Relaxed structures: amorphous Zn66W20In14 oxide

A learned potential made each cell by melting and quenching, and DFT then relaxed it at 0 K.

A cell of the glass, with its volume free (In6O60W8Zn27), relaxed in r2SCAN+rVV10:
101
Lattice="10.7871 0 0 0 10.7871 0 0 0 10.7871" pbc="T T T"
O 5.526 0.102 0.089
O 8.345 0.988 0.317
O 6.454 6.441 0.259
Zn 4.607 3.398 0.845
O 2.776 10.548 0.765
O 1.353 7.109 0.933
Zn 10.193 7.375 0.91
O 8.009 4.346 1.105
Zn 10.194 1.014 1.219
Zn 9.907 4.057 1.505
O 7.132 9.012 1.486
O 3.471 4.784 1.561
Zn 7.528 2.152 1.681
O 1.917 2.566 1.689
Zn 5.322 9.713 1.663
O 5.695 2.485 2.015
Zn 2.942 7.057 1.995
Zn 6.341 7.19 2.03
O 4.548 8.011 2.169
O 9.423 2.441 2.372
O 0.53 4.695 2.619
Zn 8.298 9.998 2.569
W 2.267 4.011 2.685
O 10.081 10.609 2.76
O 9.951 7.574 2.89
O 2.165 9.059 3.337
O 4.686 10.638 3.293
O 7.546 6.458 3.364
O 7.447 0.866 3.459
O 2.45 6.016 3.644
Zn 0.57 6.423 3.576
Zn 5.531 1.766 3.693
Zn 0.388 9.549 3.932
O 3.05 3.351 4.132
In 9.56 1.508 4.156
W 3.691 9.426 4.205
O 7.9 8.978 4.256
W 8.666 7.327 4.443
O 4.781 8.079 4.753
O 0.596 0.557 5.027
Zn 7.14 10.649 5.049
O 10.073 6.071 5.098
O 0.003 2.948 5.222
In 3.531 6.386 5.433
O 10.2 8.609 5.367
O 5.413 1.984 5.558
O 5.113 5.123 5.57
O 3.401 10.381 5.669
Zn 4.1 3.461 5.865
O 2.219 8.04 5.91
O 8.651 0.829 5.983
O 7.837 3.924 6.109
O 7.737 7.053 6.064
Zn 6.103 8.096 6.31
In 9.789 4.335 6.425
W 0.871 1.697 6.508
O 6.212 9.992 6.54
O 2.561 2.176 6.633
Zn 7.217 2.237 6.579
Zn 9.738 10.087 6.556
O 2.226 5.253 6.693
Zn 6.647 5.318 6.712
Zn 4.755 0.654 6.809
In 0.457 7.249 6.802
O 4.648 7.508 7.436
O 0.64 0.168 7.553
O 10.688 2.72 7.724
In 3.048 8.893 7.657
O 10.118 5.815 7.837
O 4.201 4.02 7.91
O 6.308 1.464 8.122
O 10.03 8.65 8.054
Zn 7.212 10.515 8.168
O 3.684 0.023 8.316
W 2.901 5.232 8.467
O 1.975 6.992 8.456
O 7.021 6.029 8.569
O 9.11 0.238 8.692
Zn 8.667 7.294 8.704
Zn 5.116 2.67 8.938
O 8.336 3.84 9.142
O 7.222 8.823 9.164
O 1.553 9.361 9.235
O 1.767 4.256 9.421
In 5.554 7.458 9.399
W 10.665 10.067 9.354
Zn 10.429 4.838 9.476
Zn 9.17 2.097 9.552
O 3.936 6.025 9.739
O 4.003 8.836 9.93
W 3.855 0.054 10.232
O 3.611 1.994 10.184
O 5.889 3.888 10.25
W 7.402 4.941 10.299
Zn 2.319 7.773 10.281
O 0.464 0.752 10.352
O 9.197 6.231 10.401
Zn 1.553 2.505 10.479
O 10.5 3.275 10.609
O 9.9 9.168 10.73
Zn 7.744 9.968 10.678

A cell of the glass, with its volume free (In4O60W9Zn27), relaxed in r2SCAN+rVV10:
100
Lattice="10.8715 0 0 0 10.8715 0 0 0 10.8715" pbc="T T T"
Zn 1.647 6.276 0.092
O 5.414 6.529 0.159
O 7.762 10.608 0.288
O 10.634 2.13 0.513
W 4.382 5.119 0.468
Zn 9.527 6.123 0.683
W 5.719 10.309 0.76
O 3.142 3.202 0.884
O 3.918 10.262 1.044
O 5.93 1.252 1.137
O 7.751 5.397 1.218
Zn 8.07 1.37 1.356
O 3.061 5.995 1.414
O 0.185 9.275 1.449
O 8.713 7.828 1.601
O 0.208 5.354 1.687
Zn 6.681 7.008 1.669
O 6.26 8.963 1.803
In 2.487 8.96 1.906
Zn 4.806 2.508 2.022
O 5.218 4.471 2.029
Zn 10.375 3.627 2.137
O 8.761 2.695 2.514
Zn 2.163 3.178 2.504
W 9.586 9.075 2.555
Zn 7.39 4.163 2.707
O 9.109 10.8 2.851
Zn 1.204 6.073 3.214
O 5.58 7.026 3.442
O 2.495 7.575 3.432
O 5.108 10.767 3.429
O 3.501 1.95 3.459
Zn 4.014 5.937 3.508
O 2.32 10.316 3.534
O 0.571 2.705 3.571
O 6.326 2.563 3.672
O 2.612 4.679 3.702
O 10.511 8.442 3.932
Zn 5.831 8.995 3.91
Zn 9.993 1.448 3.986
O 7.794 8.61 4.127
W 3.698 0.434 4.408
O 7.843 5.003 4.371
Zn 7.14 6.712 4.606
O 0.209 5.497 4.901
Zn 0.83 9.901 4.89
Zn 1.42 3.943 5.018
W 7.185 2.221 5.201
Zn 3.154 8.208 5.198
O 8.969 2.617 5.303
Zn 9.439 4.599 5.271
O 7.108 0.462 5.522
O 4.533 9.54 5.487
O 10.131 10.865 5.536
O 2.166 0.285 5.762
In 8.486 9.531 5.81
O 3.563 6.43 5.876
O 4.27 1.329 6.027
Zn 0.151 7.016 6.084
O 1.423 8.473 6.107
O 1.972 2.975 6.509
O 6.438 3.187 6.455
O 6.736 6.759 6.56
O 9.279 7.67 6.69
Zn 5.075 10.611 7.146
W 2.552 1.475 7.262
O 9.39 5.133 7.269
Zn 10.257 0.234 7.506
O 4.268 4.564 7.599
O 1.433 5.982 7.598
W 3.276 6.027 7.602
Zn 1.78 9.4 7.713
W 7.88 6.102 7.753
O 8.445 10.081 7.836
O 1.092 0.952 8.1
O 3.351 10.374 8.129
O 6.03 1.057 8.227
In 5.472 3.043 8.344
O 3.89 7.488 8.409
Zn 9.393 8.481 8.52
O 9.458 1.673 8.555
O 6.983 4.77 8.558
O 3.494 2.199 8.679
Zn 10.84 5.437 8.75
O 0.134 9.474 8.72
O 0.662 3.549 9.227
O 8.116 7.185 9.165
In 7.658 0.524 9.261
Zn 3.768 9.06 9.607
O 3.003 5.24 9.83
W 9.955 2.817 9.906
O 5.607 9.717 9.93
Zn 2.466 3.28 9.957
O 9.372 4.572 10.064
O 10.821 6.844 10.175
O 5.327 3.825 10.294
O 8.042 2.468 10.446
Zn 0.487 8.77 10.428
Zn 7.277 4.324 10.553
O 2.361 8.333 10.794

A cell of the glass, with its volume free (In6O59W8Zn26), relaxed in r2SCAN+rVV10:
99
Lattice="10.7592 0 0 0 10.7592 0 0 0 10.7592" pbc="T T T"
In 5.639 2.81 0.002
O 3.043 8.615 0.025
O 10.317 0.792 0.093
O 1.459 6.373 0.067
O 2.574 0.685 0.195
O 6.982 1.229 0.178
O 1.276 3.399 0.214
In 7.975 5.13 0.513
Zn 4.779 5.852 0.594
Zn 8.567 0.276 0.668
O 8.206 8.992 0.667
Zn 6.206 9.008 0.922
Zn 1.069 10.562 1.039
Zn 10.541 2.447 1.055
O 9.616 4.113 1.249
O 6.171 4.485 1.311
Zn 2.744 3.875 1.356
O 5.179 7.529 1.628
O 10.594 9.319 1.818
O 4.182 2.483 1.874
O 7.84 6.75 1.912
Zn 3.607 0.711 1.956
W 9.304 8.079 2.127
Zn 3.52 8.347 2.102
O 10.433 6.721 2.259
O 3.758 5.243 2.403
O 5.549 10.47 2.375
O 2.571 9.974 2.513
O 8.344 0.408 2.633
O 0.468 1.685 2.784
O 1.284 4.663 3.014
Zn 10.07 4.932 2.999
In 5.25 3.834 3.095
Zn 6.327 6.83 3.136
W 6.784 0.532 3.446
O 2.755 7.321 3.638
O 6.426 2.255 3.798
O 8.765 8.494 3.757
W 2.497 5.559 3.976
O 9.489 3.372 4.144
Zn 1.607 9.659 4.097
O 6.41 5.197 4.296
O 5.501 8.228 4.32
W 10.688 1.922 4.491
O 3.7 4.207 4.744
O 9.27 6.102 4.766
O 0.414 8.399 4.871
O 6.829 10.562 5.046
O 1.311 0.598 5.098
O 9.406 0.833 5.054
Zn 8.156 4.485 5.109
O 1.625 5.695 5.524
W 9.726 7.682 5.575
O 0.812 3.015 5.713
O 3 9.429 5.668
W 4.494 8.335 5.771
Zn 5.32 4.996 5.86
Zn 2.754 3.188 6.17
O 4.216 6.635 6.218
O 8.521 8.787 6.281
O 3.373 1.379 6.58
In 8.307 0.088 6.71
W 1.999 0.043 6.994
O 7.873 4.485 6.989
O 5.474 8.975 7.082
O 10.299 6.977 7.172
O 0.343 10.145 7.173
Zn 1.133 5.592 7.409
Zn 5.009 2.03 7.464
O 5.106 4.04 7.45
O 6.761 1.278 7.574
Zn 0.147 2.923 7.596
O 9.414 1.726 7.757
O 2.363 3.973 7.913
Zn 7.905 2.851 8.131
Zn 9.02 5.656 8.088
O 1.36 1.382 8.248
O 2.323 6.957 8.284
O 2.822 9.811 8.266
Zn 6.445 5.255 8.419
O 7.447 7.038 8.38
O 10.584 4.563 8.499
Zn 3.747 5.105 8.634
Zn 5.766 7.991 8.795
O 8.514 10.12 8.779
Zn 10.298 0.391 8.945
Zn 6.724 0.273 9.271
O 4.531 1.587 9.336
O 5.004 6.347 9.437
In 8.881 8.204 9.419
In 2.588 2.475 9.61
O 7.214 3.905 9.649
O 0.274 8.725 9.674
W 1.797 7.766 9.805
O 5.611 9.553 9.92
Zn 3.87 10.445 9.861
O 9.332 6.291 10.153
O 3.906 4.107 10.417
Zn 0.093 4.939 10.462
